Relaxed structures from a DFT study of one added water molecule (whole or as two hydroxyls) in amorphous InGaZnO4 (cooled at 270 K/ps)

They can include metastable forms and reference structures, such as a clean host or a free molecule. Learned potentials proposed many of the starting structures, and made any amorphous part.

A periodic cell (Ga24H2In24O97Zn24), relaxed in r2SCAN:
171
Lattice="12.8965 0 0 0 12.8965 0 0 0 12.8965" pbc="T T T"
O 0.555 0.577 0.035
Zn 10.438 7.727 -0.001
In 6.301 8.153 0.042
In 8.545 0.419 0.109
O 12.271 7.112 0.056
In 0.401 8.914 0.089
In 0.075 2.602 0.191
O 0.723 4.669 0.181
O 6.184 2.402 0.357
Zn 5.465 4.422 0.43
Ga 3.099 7.459 0.537
In 3.409 11.044 0.514
O 6.848 5.848 0.689
O 10.482 9.559 0.741
Zn 8.594 9.971 0.849
O 5.199 10.118 0.845
Ga 0.217 11.925 0.865
In 11.764 5.286 1.057
O 9.799 6.058 1.155
O 4.731 7.517 1.282
O 8.916 2.043 1.371
O 4.372 0.033 1.506
Zn 3.397 1.895 1.492
O 11.614 3.259 1.641
O 1.762 11.321 1.647
O 8.464 11.771 1.647
O 4.112 3.952 1.687
In 2.154 4.721 1.721
O 7.364 8.78 1.711
In 6.261 11.73 1.657
O 1.54 2.589 1.813
O 1.859 6.81 1.769
In 7.039 2.366 2.219
O 11.882 11.706 2.16
O 12.828 9.062 2.327
Ga 10.266 2.51 2.531
Ga 11.119 9.943 2.538
Zn 6.635 5.912 2.572
Zn 4.902 9.005 2.607
O 6.819 0.475 3.027
Zn 10.044 6.792 2.982
O 11.894 6.029 3.141
Zn 0.515 7.328 3.114
Zn 1.408 10.162 3.126
O 10.511 0.883 3.419
O 9.978 8.676 3.413
O 3.116 9.247 3.356
O 6.709 3.902 3.493
Zn 7.921 8.456 3.491
O 3.565 1.986 3.618
O 8.221 6.452 3.617
O 5.373 11.117 3.566
O 5.08 5.984 3.687
In 8.728 12.408 3.731
O 2.191 4.473 3.832
In 4.751 0.232 3.886
In 1.345 2.279 3.886
In 4.503 3.97 3.867
Ga 11.864 12.52 3.942
O 0.771 0.149 4.03
O 9.714 3.502 4.015
O 10.597 11.115 4.111
O 5.999 8.555 4.423
O 7.995 10.466 4.371
Zn 11.636 4.798 4.648
O 12.366 2.954 4.683
In 8.229 4.798 4.922
O 1.308 7.645 4.967
Ga 2.983 8.686 5.046
Ga 6.265 10.334 4.991
O 0.878 10.411 5.079
Ga 5.542 6.895 5.202
O 5.564 1.662 5.329
O 8.573 0.845 5.42
In 10.428 1.89 5.405
Ga 1.575 12.147 5.449
O 3.389 12.553 5.426
In 9.692 9.749 5.463
In 2.27 5.572 5.583
O 11.613 0.153 5.838
O 3.793 7.139 5.79
O 10.185 5.473 5.948
O 11.447 8.571 5.921
Zn 3.742 2.067 5.953
O 1.684 2.221 6.038
O 3.963 4.125 5.985
O 6.862 6.036 6.113
Ga 0.349 8.883 6.075
Ga 7.151 1.706 6.233
O 0.184 5.076 6.25
Ga 0.09 3.188 6.532
O 8.889 8.062 6.513
O 7.926 3.428 6.638
O 3.327 9.644 6.568
O 6.073 11.107 6.597
Ga 10.482 7.155 6.696
Zn 4.156 11.403 6.864
O 9.275 11.076 7.032
O 11.153 2.903 7.059
O 1.365 12.404 7.244
In 11.007 12.008 7.487
Zn 3.821 8.023 7.61
Zn 6.76 4.743 7.67
O 2.404 5.547 7.697
Ga 7.624 7.372 7.681
Zn 7.529 11.75 7.71
O 6.794 0.884 7.84
O 5.835 7.941 7.776
O 0.748 8.28 7.782
Zn 1.929 1.276 7.89
Ga 3.723 4.192 7.933
In 9.797 4.309 7.875
O 3.784 2.184 8.005
In 0.43 6.203 8.075
O 8.349 5.73 8.348
O 11.284 6.91 8.34
O 0.627 2.836 8.395
O 12.286 10.684 8.506
O 5.209 4.96 8.648
O 4.183 12.431 8.598
Ga 5.208 1.093 8.729
Ga 1.019 11.482 8.801
O 10.631 0.418 9.056
O 7.751 8.542 9.225
In 12.056 8.72 9.318
O 3.783 7.823 9.504
In 12.037 1.847 9.634
O 10.477 3.353 9.591
Ga 5.813 8.518 9.575
O 2.302 10.446 9.582
O 7.943 11.86 9.607
O 0.898 0.26 9.652
O 3.051 4.121 9.839
Ga 1.271 3.863 9.877
O 0.295 5.376 9.997
Ga 3.903 11.257 9.975
Ga 9.185 0.132 10.163
O 5.381 10.226 10.197
O 5.472 1.666 10.459
In 4.405 5.959 10.461
Zn 2.361 8.653 10.477
O 10.497 9.25 10.628
Ga 8.758 8.61 10.698
O 0.542 8.197 10.816
O 0.765 2.549 11.04
Zn 4.077 2.995 10.999
O 8.552 1.629 11.127
O 5.874 7.406 11.076
Zn 6.888 11.151 11.059
H 11.498 4.883 11.215
Ga 9.83 3.177 11.31
In 1.928 0.676 11.404
Zn 6.866 2.896 11.361
O 5.356 4.368 11.447
O 3.509 12.118 11.582
Zn 0.842 6.241 11.683
O 11.201 1.839 11.787
O 8.346 4.116 11.821
O 8.98 7.147 11.786
O 9.942 12.342 11.786
H 10.921 0.903 11.925
O 2.843 6.385 11.938
Zn 10.871 10.684 11.915
O 11.065 4.505 11.998
O 7.775 9.635 11.951
O 12.756 10.788 12.339
Zn 5.101 0.807 12.415
O 3.349 1.862 12.368
O 6.655 12.473 12.52
O 2.508 9.108 12.695
Ga 8.487 5.658 12.751

A periodic cell (Ga24H2In24O97Zn24), relaxed in HSE06:
171
Lattice="12.8965 0 0 0 12.8965 0 0 0 12.8965" pbc="T T T"
O 0.552 0.577 0.042
Zn 10.447 7.727 0.001
In 6.301 8.148 0.043
In 8.541 0.414 0.114
O 12.285 7.113 0.054
In 0.401 8.915 0.071
In 0.08 2.595 0.201
O 0.715 4.654 0.2
O 6.177 2.423 0.367
Zn 5.454 4.427 0.431
Ga 3.088 7.453 0.523
In 3.412 11.039 0.511
O 6.857 5.837 0.688
O 10.467 9.561 0.749
Zn 8.576 9.969 0.866
O 5.198 10.139 0.87
Ga 0.23 11.926 0.882
In 11.756 5.275 1.039
O 9.808 6.06 1.141
O 4.722 7.527 1.249
O 8.903 2.019 1.386
O 4.373 0.051 1.506
Zn 3.389 1.898 1.496
O 11.585 3.251 1.607
O 1.782 11.336 1.65
O 4.09 3.955 1.688
In 2.137 4.708 1.74
O 7.362 8.747 1.707
In 6.241 11.76 1.667
O 8.437 11.773 1.655
O 1.529 2.583 1.839
O 1.872 6.785 1.764
In 7.034 2.363 2.218
O 11.906 11.696 2.18
O 12.835 9.058 2.314
Ga 10.26 2.501 2.53
Ga 11.128 9.939 2.536
Zn 6.668 5.897 2.573
Zn 4.902 8.991 2.599
O 6.817 0.489 3.03
Zn 10.055 6.79 2.974
O 11.897 6.011 3.123
Zn 0.518 7.317 3.095
Zn 1.422 10.15 3.112
O 10.511 0.877 3.418
O 9.985 8.674 3.412
O 3.127 9.239 3.366
O 6.702 3.89 3.488
Zn 7.931 8.451 3.49
O 3.573 1.996 3.644
O 8.242 6.436 3.62
O 5.388 11.148 3.582
O 5.093 5.985 3.665
In 8.723 12.406 3.729
O 2.196 4.479 3.844
In 4.756 0.244 3.909
In 1.35 2.27 3.908
In 4.493 3.99 3.854
O 9.709 3.489 4.013
Ga 11.859 12.516 3.954
O 0.762 0.15 4.061
O 10.591 11.111 4.102
O 6.008 8.558 4.415
O 8.007 10.467 4.378
O 12.372 2.953 4.68
Zn 11.636 4.797 4.652
In 8.23 4.79 4.92
O 1.313 7.637 4.963
Ga 6.275 10.335 4.984
Ga 2.981 8.68 5.05
O 0.898 10.393 5.08
Ga 5.545 6.893 5.178
O 5.571 1.638 5.349
O 8.575 0.848 5.409
In 10.429 1.881 5.393
O 3.389 12.535 5.423
In 9.702 9.756 5.463
Ga 1.583 12.128 5.454
In 2.272 5.569 5.589
O 11.585 0.142 5.845
O 3.802 7.131 5.779
O 11.444 8.568 5.913
Zn 3.755 2.096 5.95
O 1.681 2.245 6.048
O 3.975 4.136 5.98
O 10.181 5.477 5.952
O 6.86 6.032 6.086
Ga 0.345 8.868 6.064
Ga 7.16 1.7 6.238
O 0.18 5.079 6.258
Ga 0.077 3.196 6.532
O 8.897 8.073 6.523
O 7.922 3.43 6.634
O 3.347 9.635 6.563
O 6.09 11.084 6.598
Ga 10.482 7.155 6.698
Zn 4.177 11.401 6.861
O 11.133 2.915 7.028
O 9.298 11.072 7.034
O 1.359 12.404 7.243
In 11.01 12.012 7.503
Zn 3.862 8.027 7.598
Zn 6.742 4.781 7.652
O 2.387 5.527 7.686
Ga 7.648 7.392 7.702
Zn 7.542 11.738 7.717
O 6.798 0.887 7.844
O 5.859 7.929 7.801
O 0.738 8.275 7.771
Zn 1.919 1.282 7.879
Ga 3.715 4.19 7.935
In 9.767 4.284 7.855
O 3.787 2.182 7.999
In 0.426 6.209 8.073
O 8.354 5.733 8.326
O 11.294 6.94 8.337
O 0.596 2.824 8.399
O 12.29 10.694 8.516
O 4.203 12.426 8.606
Ga 5.212 1.094 8.729
O 5.196 4.956 8.653
Ga 1.025 11.491 8.803
O 10.643 0.413 9.072
O 7.758 8.546 9.246
In 12.053 8.732 9.312
O 3.791 7.816 9.496
O 10.461 3.341 9.569
Ga 5.82 8.52 9.59
O 2.308 10.452 9.575
O 7.953 11.868 9.617
O 0.917 0.262 9.659
In 12.032 1.846 9.651
O 3.034 4.108 9.829
Ga 1.259 3.852 9.869
O 0.302 5.374 9.983
Ga 3.903 11.26 9.981
Ga 9.19 0.14 10.175
O 5.377 10.226 10.205
Zn 2.352 8.646 10.443
O 5.47 1.675 10.455
In 4.403 5.964 10.456
O 10.501 9.261 10.627
Ga 8.767 8.621 10.713
O 0.532 8.212 10.803
O 0.753 2.548 11.044
Zn 4.073 2.999 10.994
O 8.556 1.631 11.138
O 5.864 7.41 11.086
Zn 6.891 11.154 11.064
H 11.496 4.887 11.194
Ga 9.827 3.185 11.292
In 1.919 0.672 11.415
Zn 6.861 2.905 11.368
O 5.334 4.381 11.45
O 3.485 12.104 11.588
Zn 0.835 6.236 11.676
O 11.197 1.846 11.776
O 8.349 4.124 11.811
O 8.986 7.153 11.785
O 9.94 12.355 11.799
H 10.905 0.92 11.921
O 2.83 6.405 11.91
Zn 10.869 10.69 11.928
O 11.058 4.518 11.973
O 7.771 9.634 11.96
Zn 5.101 0.824 12.423
O 3.338 1.857 12.358
O 12.75 10.788 12.367
O 6.655 12.484 12.53
Ga 8.489 5.663 12.74
O 2.493 9.108 12.717

A periodic cell (Ga24H2In24O97Zn24), relaxed in r2SCAN:
171
Lattice="12.8965 0 0 0 12.8965 0 0 0 12.8965" pbc="T T T"
O 0.61 0.568 0.046
Zn 10.441 7.766 0.039
In 6.252 8.216 0.049
In 8.668 0.423 0.09
O 0.647 4.67 0.135
O 12.283 7.157 0.094
In 0.443 8.925 0.128
In 0.013 2.567 0.167
O 6.186 2.415 0.36
Zn 5.445 4.394 0.415
In 3.43 11.043 0.517
Ga 3.114 7.431 0.566
O 6.811 5.855 0.686
O 10.497 9.572 0.749
Zn 8.61 10 0.815
O 5.229 10.119 0.838
Ga 0.217 11.921 0.844
In 11.809 5.359 1.111
O 9.821 6.064 1.144
O 4.734 7.539 1.335
O 8.907 2.02 1.395
O 4.372 0.003 1.514
Zn 3.377 1.894 1.473
O 11.55 3.344 1.583
O 1.752 11.261 1.615
In 6.293 11.747 1.635
O 8.495 11.777 1.649
O 4.088 3.962 1.674
In 2.122 4.699 1.689
O 7.432 8.75 1.668
O 1.498 2.602 1.786
O 1.834 6.788 1.767
In 7.034 2.345 2.221
O 11.895 11.704 2.151
O 12.833 9.066 2.355
Ga 10.263 2.54 2.517
Ga 11.123 9.945 2.546
Zn 6.579 5.934 2.567
Zn 4.876 9.052 2.638
O 6.806 0.456 3.032
Zn 10.034 6.792 3.004
Zn 0.53 7.343 3.147
O 11.894 6.053 3.174
Zn 1.396 10.187 3.154
O 10.536 0.901 3.394
O 9.987 8.675 3.429
O 3.088 9.24 3.379
O 6.693 3.903 3.47
Zn 7.921 8.471 3.471
O 5.37 11.087 3.538
O 3.535 1.966 3.569
O 8.197 6.457 3.586
O 5.046 5.965 3.704
In 8.739 12.405 3.715
O 2.182 4.465 3.818
In 4.726 0.212 3.851
In 1.342 2.281 3.876
In 4.49 3.94 3.861
Ga 11.873 12.527 3.928
O 0.787 0.136 4.019
O 9.71 3.519 4.003
O 10.6 11.123 4.1
O 5.993 8.549 4.415
O 7.999 10.457 4.36
O 12.37 2.951 4.654
Zn 11.63 4.791 4.665
In 8.213 4.807 4.892
O 1.303 7.64 4.994
Ga 6.268 10.33 4.975
Ga 2.974 8.677 5.071
O 0.879 10.416 5.106
Ga 5.526 6.894 5.2
O 5.536 1.686 5.271
O 8.557 0.856 5.378
In 10.422 1.88 5.373
O 3.391 12.562 5.429
In 9.7 9.757 5.465
Ga 1.57 12.161 5.466
In 2.269 5.547 5.583
O 11.623 0.152 5.822
O 3.786 7.129 5.815
O 10.171 5.495 5.93
Zn 3.723 2.027 5.964
O 1.669 2.199 6.044
O 3.949 4.097 5.979
O 11.449 8.581 5.952
O 6.861 6.054 6.105
Ga 0.35 8.888 6.1
Ga 7.125 1.718 6.178
O 0.179 5.052 6.247
Ga 0.072 3.159 6.534
O 8.891 8.074 6.52
O 7.901 3.436 6.594
O 3.33 9.641 6.585
O 6.075 11.117 6.569
Ga 10.478 7.159 6.711
Zn 4.162 11.4 6.863
O 11.129 2.92 6.991
O 9.3 11.109 7.013
O 1.367 12.401 7.262
In 11.044 12.017 7.492
Zn 6.754 4.74 7.648
Zn 3.832 8.027 7.632
O 2.386 5.503 7.7
Ga 7.62 7.364 7.667
Zn 7.536 11.774 7.665
O 6.775 0.899 7.78
In 9.768 4.287 7.826
O 5.839 7.956 7.789
O 0.764 8.253 7.794
Zn 1.895 1.277 7.923
Ga 3.729 4.174 7.928
O 3.775 2.166 8.01
In 0.422 6.175 8.066
O 8.343 5.723 8.334
O 0.576 2.798 8.418
O 11.291 6.894 8.354
O 12.315 10.667 8.508
O 5.21 4.967 8.628
O 4.213 12.408 8.6
Ga 5.22 1.081 8.721
Ga 1.043 11.473 8.824
O 10.668 0.393 9.081
O 7.774 8.505 9.231
In 12.096 8.705 9.324
O 10.429 3.327 9.52
O 3.794 7.8 9.526
Ga 5.844 8.507 9.594
O 2.336 10.431 9.588
O 7.899 11.895 9.552
O 0.927 0.237 9.687
In 12.036 1.806 9.804
O 3.076 4.12 9.841
Ga 1.3 3.824 9.853
O 0.3 5.333 10.001
Ga 3.944 11.238 9.982
Ga 9.194 0.102 10.147
O 5.413 10.203 10.24
O 5.497 1.656 10.444
In 4.43 5.942 10.466
Zn 2.388 8.656 10.497
O 10.532 9.194 10.63
Ga 8.796 8.548 10.691
H 11.741 5.054 10.846
O 0.576 8.155 10.83
Zn 4.111 2.984 10.986
O 8.554 1.613 11.102
O 0.89 2.531 11.064
O 5.898 7.39 11.097
Zn 6.962 11.145 11.054
Ga 9.822 3.138 11.244
H 10.417 5.782 11.279
In 1.985 0.67 11.421
Zn 6.91 2.88 11.383
O 5.415 4.35 11.424
O 11.024 5.05 11.539
O 3.55 12.101 11.586
Zn 0.879 6.247 11.685
O 9.13 7.019 11.693
O 9.783 12.155 11.72
O 11.229 2.1 11.803
O 8.431 4.105 11.9
O 7.804 9.569 11.932
Zn 10.908 10.665 11.882
O 2.882 6.318 11.991
O 12.777 10.772 12.32
Zn 5.159 0.794 12.393
O 3.423 1.846 12.377
O 6.716 12.479 12.521
O 2.546 9.078 12.694
Ga 8.445 5.675 12.802

A periodic cell (Ga24H2In24O97Zn24), relaxed in HSE06:
171
Lattice="12.8965 0 0 0 12.8965 0 0 0 12.8965" pbc="T T T"
O 0.594 0.571 0.047
Zn 10.457 7.759 0.037
In 8.649 0.416 0.097
O 12.3 7.15 0.097
In 6.245 8.229 0.05
In 0.438 8.925 0.107
In 0.007 2.566 0.165
O 0.639 4.657 0.154
O 6.187 2.428 0.368
Zn 5.441 4.397 0.419
In 3.431 11.043 0.516
Ga 3.101 7.424 0.553
O 6.826 5.833 0.691
O 10.486 9.566 0.758
Zn 8.598 9.993 0.835
O 5.225 10.135 0.857
Ga 0.229 11.925 0.861
In 11.808 5.35 1.113
O 9.834 6.061 1.133
O 4.724 7.548 1.302
O 8.899 1.996 1.409
O 4.372 0.016 1.521
Zn 3.367 1.892 1.478
O 11.529 3.336 1.562
O 1.774 11.291 1.623
In 6.273 11.77 1.645
O 4.069 3.959 1.673
In 2.108 4.681 1.708
O 7.425 8.724 1.666
O 8.466 11.776 1.658
O 1.486 2.595 1.807
O 1.849 6.759 1.764
In 7.033 2.342 2.221
O 11.919 11.693 2.173
O 12.843 9.062 2.34
Ga 10.259 2.53 2.516
Ga 11.133 9.94 2.545
Zn 6.614 5.919 2.57
Zn 4.877 9.036 2.634
O 6.805 0.468 3.033
Zn 10.044 6.793 2.999
Zn 0.539 7.335 3.131
Zn 1.412 10.176 3.138
O 11.899 6.04 3.164
O 10.537 0.895 3.395
O 9.993 8.675 3.426
O 3.099 9.233 3.389
O 6.686 3.887 3.47
Zn 7.931 8.468 3.47
O 3.542 1.976 3.595
O 8.218 6.441 3.593
O 5.383 11.112 3.551
O 5.062 5.965 3.683
In 8.735 12.402 3.713
In 4.479 3.96 3.845
O 2.188 4.469 3.829
In 4.73 0.221 3.869
In 1.345 2.271 3.893
Ga 11.868 12.522 3.942
O 9.705 3.506 4.002
O 0.776 0.139 4.051
O 10.593 11.12 4.093
O 6 8.552 4.407
O 8.01 10.459 4.368
O 12.377 2.949 4.653
Zn 11.63 4.788 4.674
In 8.212 4.796 4.891
O 1.308 7.632 4.989
Ga 6.278 10.332 4.969
Ga 2.971 8.673 5.076
O 0.897 10.398 5.104
Ga 5.529 6.892 5.177
O 5.543 1.653 5.292
O 8.561 0.857 5.368
In 10.423 1.871 5.365
O 3.391 12.539 5.421
In 9.708 9.764 5.467
Ga 1.579 12.141 5.469
In 2.275 5.543 5.587
O 11.595 0.141 5.833
O 3.794 7.123 5.802
O 10.168 5.497 5.935
O 11.445 8.577 5.942
Zn 3.736 2.056 5.958
O 3.963 4.108 5.973
O 1.668 2.22 6.052
O 6.861 6.053 6.081
Ga 0.345 8.873 6.086
Ga 7.133 1.708 6.184
O 0.178 5.055 6.254
Ga 0.063 3.166 6.533
O 8.899 8.085 6.53
O 7.896 3.437 6.589
O 3.348 9.633 6.581
O 6.091 11.095 6.572
Ga 10.477 7.159 6.713
Zn 4.181 11.399 6.86
O 11.115 2.93 6.965
O 9.32 11.102 7.017
O 1.364 12.398 7.259
In 11.043 12.021 7.51
Zn 6.739 4.775 7.63
Zn 3.869 8.03 7.621
O 2.373 5.486 7.688
Ga 7.64 7.381 7.685
Zn 7.548 11.763 7.676
O 6.78 0.901 7.787
In 9.738 4.264 7.806
O 5.861 7.946 7.812
O 0.751 8.25 7.782
Zn 1.888 1.281 7.912
Ga 3.724 4.173 7.93
O 3.78 2.167 8.003
In 0.421 6.181 8.061
O 8.347 5.726 8.312
O 11.303 6.922 8.348
O 0.552 2.792 8.421
O 12.316 10.678 8.52
O 5.2 4.962 8.634
O 4.231 12.404 8.608
Ga 5.223 1.084 8.72
Ga 1.047 11.482 8.825
O 10.681 0.388 9.1
O 7.779 8.505 9.253
In 12.092 8.716 9.318
O 10.403 3.314 9.494
O 3.8 7.794 9.518
Ga 5.849 8.509 9.609
O 2.338 10.437 9.583
O 7.918 11.899 9.565
O 0.948 0.241 9.688
In 12.031 1.816 9.804
Ga 1.292 3.818 9.846
O 3.063 4.112 9.831
O 0.303 5.332 9.985
Ga 3.94 11.243 9.987
Ga 9.205 0.106 10.167
O 5.408 10.206 10.243
O 5.495 1.667 10.44
In 4.428 5.948 10.462
Zn 2.378 8.649 10.469
O 10.536 9.202 10.631
Ga 8.802 8.559 10.707
H 11.727 5.074 10.807
O 0.564 8.169 10.818
Zn 4.105 2.988 10.984
O 8.558 1.611 11.116
O 0.886 2.532 11.063
O 5.884 7.4 11.11
Zn 6.963 11.149 11.056
Ga 9.816 3.142 11.223
H 10.407 5.797 11.25
In 1.971 0.669 11.432
Zn 6.905 2.893 11.386
O 5.391 4.363 11.429
O 11.014 5.067 11.494
O 3.521 12.089 11.591
Zn 0.868 6.239 11.68
O 9.131 7.027 11.697
O 9.787 12.17 11.744
O 11.237 2.13 11.779
O 8.435 4.113 11.886
O 7.8 9.572 11.941
Zn 10.901 10.668 11.897
O 2.867 6.343 11.961
Zn 5.158 0.812 12.398
O 3.413 1.838 12.369
O 12.768 10.773 12.351
O 6.707 12.485 12.532
O 2.528 9.08 12.717
Ga 8.452 5.676 12.795
